Relaxed structures: amorphous Fe70B19Ni11

A learned potential made each cell by melting and quenching, and DFT then relaxed it at 0 K.

A cell of the glass, with its volume free (B18Fe68Ni11), relaxed in r2SCAN:
97
Lattice="10.0809 0 0 0 10.0809 0 0 0 10.0809" pbc="T T T"
B 1.13 1.561 0.067
Fe 4.511 4.522 0.082
Fe 9.579 5.727 0.256
Fe 7.096 1.178 0.421
Fe 7.039 5.889 0.369
B 4.984 0.758 0.567
Fe 6.468 8.566 0.558
Fe 2.114 5.129 0.736
B 8.311 7.367 0.826
Ni 8.745 9.33 0.845
Fe 3.876 9.153 0.926
Ni 2.217 7.44 0.965
Fe 4.746 6.797 1.08
Fe 3.005 1.326 1.236
Fe 1.271 9.692 1.233
Fe 0.864 3.202 1.304
Fe 5.008 2.685 1.353
Fe 8.596 3.826 1.381
Fe 9.461 1.336 1.599
B 3.021 3.441 1.551
Fe 6.28 4.551 2.034
Fe 9.93 7.531 2.055
B 0.332 5.148 2.183
B 5.319 8.781 2.405
Fe 5.34 0.769 2.65
Fe 7.454 2.165 2.635
B 1.9 6.2 2.649
Fe 6.719 7.309 2.574
Fe 3.963 4.912 2.672
Fe 8.414 5.778 2.825
B 9.93 9.61 2.779
Fe 7.516 9.573 2.996
Fe 3.274 9.758 3.124
Fe 1.251 1.312 3.188
Fe 3.419 2.429 3.344
Fe 4.106 7.414 3.281
Fe 1.828 4.16 3.43
Fe 1.59 8.124 3.475
B 7.549 4.056 3.582
Fe 9.636 3.459 3.728
Fe 5.651 3.043 3.904
Fe 5.776 5.559 4.11
Fe 9.158 0.964 4.226
Fe 0.279 5.974 4.198
B 6.675 1.088 4.274
Fe 9.271 8.435 4.38
Fe 5.441 9.331 4.614
Fe 2.844 6.077 4.68
Fe 7.116 7.552 5.007
Fe 3.413 0.98 5.109
Fe 1.097 9.829 5.129
Fe 7.785 2.616 5.226
B 4.898 7.259 5.281
Ni 3.177 8.486 5.336
Fe 1.336 2.385 5.421
Fe 3.959 4.003 5.432
Fe 8.114 5.047 5.396
B 9.067 6.835 5.661
B 6.208 3.913 5.837
Fe 7.482 10.062 5.854
Fe 5.519 1.798 6.032
Fe 1.063 7.327 6.004
Fe 1.491 4.747 6.282
Ni 5.901 5.866 6.429
B 2.029 0.746 6.802
Fe 9.572 0.872 6.798
Fe 9.465 3.437 6.783
B 7.723 6.721 6.869
Fe 3.554 6.757 6.935
Ni 9.108 8.453 6.953
Fe 4.095 9.825 7.032
Fe 3.289 2.379 7.099
Fe 6.089 8.268 7.153
B 6.104 0.406 7.415
Ni 9.624 6.043 7.467
Ni 1.618 8.996 7.484
Fe 7.335 2.12 7.703
Ni 5.388 3.884 7.666
Fe 1.136 2.17 8.02
Fe 7.684 4.765 8.021
Fe 3.132 4.678 8.119
Fe 7.868 9.888 8.534
Fe 1.633 6.58 8.593
Fe 5.426 6.296 8.725
Ni 7.779 7.346 8.776
Fe 4.932 1.977 8.858
Fe 0.617 4.286 8.866
Fe 3.701 8.082 8.877
Fe 2.746 0.49 9.03
Ni 0.181 0.155 9.138
Ni 5.369 9.749 9.072
Fe 9.093 2.374 9.346
Fe 9.954 7.945 9.399
B 1.828 8.715 9.504
Fe 2.736 2.948 9.634
B 3.429 6.224 9.605
Fe 6.751 3.547 9.804

A cell of the glass, with its volume free (B20Fe72Ni11), relaxed in r2SCAN:
103
Lattice="10.2599 0 0 0 10.2599 0 0 0 10.2599" pbc="T T T"
B 2.801 3.442 0.192
B 5.313 1.06 0.455
Ni 8.551 8.643 0.484
Fe 10.047 6.628 0.594
Ni 1.535 1.028 0.689
Fe 4.497 9.37 0.848
Fe 6.925 2.597 0.923
Ni 8.603 4.518 0.99
Fe 2.253 7.449 1.02
Fe 4.546 2.756 1.209
Fe 0.37 9.211 1.235
Ni 5.865 4.872 1.3
B 2.421 9.612 1.251
Fe 7.553 6.826 1.545
Ni 8.578 0.581 1.592
Fe 9.901 2.467 1.618
Fe 3.391 4.944 1.75
Fe 0.845 4.871 1.976
Fe 4.926 7.073 2.022
Fe 2.134 2.81 2.133
Fe 6.694 9.009 2.215
Fe 3.453 0.696 2.482
B 9.162 5.864 2.475
Fe 6.007 1.058 2.671
B 5.976 3.338 2.715
Fe 0.197 7.46 2.786
Fe 1.022 0.584 3.022
B 9.271 4.192 3.015
Fe 7.948 2.67 3.074
Fe 2.288 8.735 3.061
Fe 7.277 5.006 3.237
B 9.314 1.178 3.412
Fe 8.91 9.366 3.436
Ni 4.167 2.858 3.495
Fe 2.635 6.494 3.564
Ni 4.483 8.977 3.651
Fe 4.873 5.068 3.768
B 2.49 1.876 4.083
Fe 0.227 2.819 4.051
Fe 5.929 7.228 4.15
Fe 0.131 5.538 4.247
Fe 8.338 7.102 4.159
Fe 2.335 4.191 4.327
Fe 4.603 0.838 4.7
Ni 6.663 9.532 4.711
Fe 6.163 3.024 4.832
Fe 0.67 8.256 5.021
Fe 7.93 1.326 5.093
B 2.921 8.009 5.081
Fe 2.461 10.047 5.127
Fe 10.103 0.474 5.239
Fe 8.638 4.107 5.194
Fe 6.583 5.293 5.597
Fe 1.545 1.861 5.905
Fe 3.687 2.758 5.901
Fe 1.734 6.264 5.885
Fe 4.263 6.467 5.9
Fe 8.755 8.992 5.958
B 9.53 2.447 6.106
Fe 4.738 8.945 6.22
Fe 0.776 4.116 6.356
B 2.969 4.626 6.352
Fe 9.21 6.336 6.382
Fe 6.959 7.479 6.354
Fe 5.797 1.292 6.662
B 6.836 9.639 6.807
Fe 7.444 3.084 7.065
B 0.105 7.877 7.067
Fe 2.266 8.217 7.127
Fe 5.143 4.165 7.177
Fe 3.124 0.528 7.39
B 7.498 5.299 7.436
Fe 0.589 9.939 7.385
Fe 8.255 0.834 7.583
Ni 0.118 2.102 7.843
B 4.344 2.226 7.858
Fe 9.287 4.324 7.922
Ni 3.252 5.793 7.976
B 6.138 8.504 7.97
Fe 2.498 3.297 8.1
Fe 5.815 6.384 8.107
Fe 0.691 6.054 8.171
Fe 8.299 8.764 8.297
Fe 4.156 8.167 8.516
Fe 5.176 0.039 8.677
B 1.558 1.135 8.831
Fe 6.066 2.209 9.01
B 2.304 7.24 9.104
Ni 7.008 4.374 9.246
Fe 8.334 6.405 9.154
Fe 0.323 8.2 9.153
Fe 8.638 2.513 9.53
Fe 4.51 4.201 9.531
Fe 2.367 9.466 9.477
Fe 9.865 0.379 9.616
Fe 3.506 1.617 9.666
B 10.018 4.891 9.794
Fe 0.844 3.08 9.9
Fe 6.235 8.099 10.016
Fe 7.147 0.209 10.095
Fe 1.924 5.288 10.061
B 6.322 6.083 10.118
Fe 4.17 6.517 10.164

A cell of the glass, with its volume free (B18Fe68Ni11), relaxed in r2SCAN:
97
Lattice="10.0955 0 0 0 10.0955 0 0 0 10.0955" pbc="T T T"
Fe 8.05 1.349 0.194
B 0.055 0.512 0.278
Ni 9.037 9.035 0.329
B 3.449 7.822 0.43
Fe 5.368 6.99 0.733
Fe 2.016 1.106 0.798
Fe 2.168 3.518 0.766
Fe 1.652 8.804 0.899
B 6.418 0.255 1.086
Fe 5.989 2.396 1.075
Fe 4.42 9.611 1.156
Fe 9.928 2.515 1.303
Fe 4.239 4.846 1.426
Ni 1.6 5.92 1.367
Fe 9.13 5.274 1.58
B 7.985 2.975 1.652
Fe 6.769 4.765 1.751
B 7.491 6.801 1.876
Fe 9.577 7.625 1.953
Fe 3.731 2.26 2.152
B 0.814 4.24 2.224
Ni 6.764 8.661 2.208
Fe 0.204 0.133 2.359
Fe 3.201 7.323 2.416
Fe 7.892 0.721 2.513
B 1.314 8.344 2.859
Fe 5.473 0.851 3.095
Fe 1.393 2.269 3.146
Fe 5.794 6.48 3.077
Fe 2.756 10.016 3.062
Fe 2.704 4.438 3.339
Fe 6.99 2.824 3.412
Fe 9.138 3.621 3.378
Fe 4.948 3.882 3.54
Fe 0.764 6.374 3.558
Fe 4.707 8.556 3.816
Fe 8.293 6.813 3.884
B 0.841 4.309 3.997
Fe 9.801 8.779 4.166
Fe 9.086 1.34 4.476
Ni 7.07 4.892 4.533
Fe 7.282 9.28 4.548
B 6.98 1.208 4.605
Fe 3.354 1.807 4.667
Fe 4.06 6.089 4.65
Fe 2.248 8.024 4.754
Fe 1.169 0.547 4.926
Ni 9.588 4.962 5.297
Fe 5.225 0.187 5.44
Fe 5.647 2.608 5.441
Ni 6.347 7.053 5.385
Fe 1.918 5.535 5.523
Fe 1.111 3.13 5.612
Fe 8.029 3.125 5.829
B 8.144 7.852 5.827
Fe 0.051 7.229 5.884
Fe 3.567 3.829 5.951
B 0.995 9.061 6.232
Fe 4.497 7.958 6.302
Ni 9.138 9.504 6.292
Fe 3 9.78 6.279
Fe 5.851 4.771 6.623
Fe 7.146 1.075 6.748
Fe 8.096 5.962 6.662
Fe 9.751 1.528 6.822
Ni 1.933 1.56 7.181
Fe 6.714 8.874 7.204
Fe 4.332 1.835 7.321
Ni 3.702 5.866 7.26
Fe 2.099 7.687 7.342
B 4.804 9.843 7.457
Fe 9.343 3.875 7.619
Fe 0.744 5.738 7.578
B 4.381 4.029 8.019
Fe 2.23 3.849 8.093
Fe 6.121 6.735 8.117
Fe 8.789 7.812 8.105
Fe 6.384 2.921 8.219
B 8.344 2.162 8.281
B 7.352 4.961 8.33
Ni 8.498 0.141 8.446
Fe 0.829 9.537 8.524
B 9.021 5.643 8.629
Fe 4.42 8.193 8.722
Fe 3.215 0.126 8.968
Fe 5.744 0.635 9.14
B 2.343 2.046 9.08
Fe 0.269 2.093 9.092
B 2.325 8.116 9.243
Ni 5.644 4.812 9.506
Fe 2.989 5.881 9.493
Fe 0.38 7.044 9.631
Fe 4.131 2.811 9.699
Fe 6.803 8.688 9.743
Fe 8.112 3.747 9.803
Fe 0.398 4.566 9.764
Fe 7.735 6.37 10

A cell of the glass, with its volume free (B20Fe72Ni11), relaxed in r2SCAN:
103
Lattice="10.2761 0 0 0 10.2761 0 0 0 10.2761" pbc="T T T"
Fe 1.947 1.128 0.014
Fe 2.83 6.083 0.077
Fe 8.253 6.311 0.178
Fe 0.767 3.495 0.279
Fe 0.395 9.487 0.648
Fe 5.977 6.975 0.717
B 10.029 7.434 0.687
Fe 4.205 8.757 0.668
Fe 8.332 8.59 0.849
B 9.336 4.607 0.875
Fe 4.585 4.713 1.15
Fe 8.578 2.662 1.291
B 2.416 4.369 1.258
Fe 6.275 9.571 1.419
Fe 0.774 5.787 1.617
B 4.023 6.903 1.625
Fe 0.587 1.575 1.79
Fe 7.061 4.558 1.756
B 4.555 0.272 1.949
Fe 6.074 1.811 1.884
Fe 3.257 2.474 1.947
Fe 2.059 7.878 1.993
Ni 2.561 10.225 2.031
Fe 8.415 0.439 2.269
Fe 7.543 6.827 2.638
Fe 9.701 7.768 2.673
Fe 9.279 4.8 2.925
B 7.651 8.826 2.893
Fe 1.346 3.803 3.029
Fe 3.08 5.435 2.979
Fe 5.347 6.162 3.024
Fe 4.54 8.605 3.058
Fe 5.156 3.586 3.214
Ni 0.204 10.038 3.233
Ni 4.158 0.955 3.734
Ni 9.793 2.372 3.66
Fe 7.453 2.586 3.715
Fe 6.463 0.055 3.887
Ni 1.776 1.418 3.945
Fe 1.056 6.543 4.18
Fe 6.998 4.943 4.315
B 8.667 0.879 4.396
Fe 2.193 9.139 4.401
Fe 3.178 3.157 4.534
B 0.129 8.448 4.454
B 8.678 3.964 4.722
Fe 6.473 7.645 4.653
Fe 8.954 6.428 4.82
Fe 8.529 9.161 4.759
Fe 3.602 7.222 4.861
Fe 0.29 4.237 5.205
Fe 4.796 5.113 5.202
Fe 5.361 2.323 5.318
Fe 4.684 9.455 5.403
Fe 0.266 0.411 5.647
Fe 2.368 5.079 5.598
Fe 3.156 0.937 5.929
Ni 7.229 1.159 5.891
Fe 9.118 2.377 5.974
B 1.906 7.118 6.126
B 6.672 5.838 6.193
Fe 0.212 8.324 6.428
Fe 1.505 2.551 6.473
Fe 6.709 9.36 6.614
Fe 8.361 4.687 6.671
Fe 5.41 7.44 6.812
Fe 2.619 9.012 6.783
Fe 0.223 5.973 6.925
Fe 8.161 7.39 6.887
Fe 3.8 3.43 6.968
B 5.255 5.348 7.187
Fe 6.315 3.581 7.27
Fe 3.433 6.216 7.319
Fe 8.803 10.088 7.479
B 10.135 1.621 7.565
Fe 5.803 1.075 7.905
Fe 10.063 3.677 8.003
Ni 8.057 2.149 8.086
Fe 4.534 9.388 8.131
Ni 3.104 1.285 8.215
Fe 1.983 4.55 8.271
B 8.876 5.868 8.333
Ni 1.702 7.342 8.288
Fe 0.803 10.171 8.266
Fe 6.8 6.023 8.413
B 1.282 2.306 8.657
B 4.665 2.591 8.685
Fe 9.656 7.903 8.861
Ni 4.704 4.73 8.97
Fe 7.12 8.571 8.962
Ni 4.591 7.24 9.095
Fe 8.231 4.114 9.472
Fe 2.482 9.158 9.54
B 9.042 9.76 9.534
Fe 0.187 5.7 9.582
Fe 9.771 1.45 9.714
B 5.738 9.816 9.67
Fe 3.112 3.205 9.888
Fe 7.398 0.735 10.042
Fe 6.214 2.898 9.978
B 6.354 5.03 10.147
B 1.277 7.467 10.238
Fe 4.543 1.011 10.254
